Relaxed structures: I41/a BaMoO4(001) on P63/mmc WSe2(0001)

3 cells of BaMoO4(001) on 10 of WSe2(0001), with [100] along [1-100]; the film is strained by +2.3% and −1.6% in the plane and −0.3% along its normal. The learned potential PET-MAD placed the film on the substrate, for up to three pairs of terminations. DFT then relaxed up to 6 Å on each side of the interface, with the rest of the substrate held and the rest of the film rigid, and the same atoms of each slab alone.

The strained slab of I41/a BaMoO4(001) alone (18 Ba, 18 Mo and 72 O atoms), relaxed in r2SCAN+rVV10:
108
Lattice="0 5.7146 0 -16.4966 0 0 0 0 30.72" pbc="T T F"
O -14.553 0.571 6.562
O -9.054 0.571 6.562
O -3.555 0.571 6.562
O -13.024 3.043 6.565
O -7.525 3.043 6.565
O -2.026 3.043 6.565
Mo -13.782 1.802 7.548
Mo -8.283 1.802 7.548
Mo -2.784 1.802 7.548
Ba -11.03 4.653 7.513
Ba -5.531 4.653 7.513
Ba -0.032 4.653 7.513
O -12.478 1.01 8.487
O -6.979 1.01 8.487
O -1.481 1.01 8.487
O -15.076 2.587 8.502
O -9.578 2.587 8.502
O -4.079 2.587 8.502
O -12.498 3.946 9.682
O -6.999 3.946 9.682
O -1.5 3.946 9.682
O -15.066 5.359 9.684
O -9.567 5.359 9.684
O -4.068 5.359 9.684
Ba -11.035 1.794 10.638
Ba -5.536 1.794 10.638
Ba -0.037 1.794 10.638
Mo -13.782 4.651 10.681
Mo -8.283 4.651 10.681
Mo -2.784 4.651 10.681
O -13.074 0.245 11.655
O -7.575 0.245 11.655
O -2.076 0.245 11.655
O -14.489 3.342 11.654
O -8.991 3.342 11.654
O -3.492 3.342 11.654
O -15.824 0.247 12.771
O -10.325 0.247 12.771
O -4.826 0.247 12.771
O -11.744 3.347 12.766
O -6.245 3.347 12.766
O -0.746 3.347 12.766
Mo -11.037 4.653 13.744
Mo -5.538 4.653 13.744
Mo -0.039 4.653 13.744
Ba -13.784 1.795 13.791
Ba -8.285 1.795 13.791
Ba -2.786 1.795 13.791
O -15.265 3.974 14.768
O -9.766 3.974 14.768
O -4.267 3.974 14.768
O -12.312 5.325 14.767
O -6.813 5.325 14.767
O -1.314 5.325 14.767
O -15.262 1.119 15.949
O -9.764 1.119 15.949
O -4.265 1.119 15.949
O -12.31 2.47 15.956
O -6.811 2.47 15.956
O -1.312 2.47 15.956
Ba -13.785 4.652 16.929
Ba -8.286 4.652 16.929
Ba -2.787 4.652 16.929
Mo -11.034 1.795 16.976
Mo -5.535 1.795 16.976
Mo -0.036 1.795 16.976
O -11.74 0.485 17.951
O -6.241 0.485 17.951
O -0.742 0.485 17.951
O -15.823 3.102 17.951
O -10.324 3.102 17.951
O -4.825 3.102 17.951
O -14.493 0.489 19.063
O -8.994 0.489 19.063
O -3.496 0.489 19.063
O -13.075 3.104 19.067
O -7.576 3.104 19.067
O -2.077 3.104 19.067
Mo -13.785 1.795 20.039
Mo -8.286 1.795 20.039
Mo -2.787 1.795 20.039
Ba -11.036 4.652 20.083
Ba -5.537 4.652 20.083
Ba -0.038 4.652 20.083
O -12.501 1.087 21.037
O -7.002 1.087 21.037
O -1.504 1.087 21.037
O -15.069 2.502 21.037
O -9.57 2.502 21.037
O -4.071 2.502 21.037
O -12.481 3.866 22.233
O -6.982 3.866 22.233
O -1.483 3.866 22.233
O -15.079 5.445 22.219
O -9.58 5.445 22.219
O -4.081 5.445 22.219
Ba -11.032 1.796 23.207
Ba -5.533 1.796 23.207
Ba -0.034 1.796 23.207
Mo -13.784 4.658 23.172
Mo -8.285 4.658 23.172
Mo -2.786 4.658 23.172
O -13.023 0.183 24.155
O -7.524 0.183 24.155
O -2.025 0.183 24.155
O -14.555 3.427 24.158
O -9.056 3.427 24.158
O -3.557 3.427 24.158
